Relaxed surfaces of Mn3As (Cmcm)

Miller indices refer to the conventional cell with roughly a = 3.8 Å, b = 16.3 Å, c = 3.8 Å. A slab's termination, or an adsorbate's site, needn't be the most stable one. Unless it was free, the lattice is the bulk crystal's, which may come from another functional.

A (010) slab (4 As and 12 Mn atoms), relaxed in r2SCAN:
16
Lattice="3.8454 0 0 0 3.8501 0 0 0 28.655" pbc="T T F"
Mn 0 0.963 7.311
As 1.923 2.888 7.401
Mn 0 2.888 9.247
Mn 1.923 0.963 9.29
Mn 0 0.963 11.139
Mn 1.923 2.888 11.1
As 1.923 0.963 12.861
Mn 0 2.888 13.258
Mn 1.923 0.963 15.397
As 0 2.888 15.794
Mn 1.923 2.888 17.516
Mn 0 0.963 17.555
Mn 1.923 0.963 19.409
Mn 0 2.888 19.366
As 0 0.963 21.254
Mn 1.923 2.888 21.343
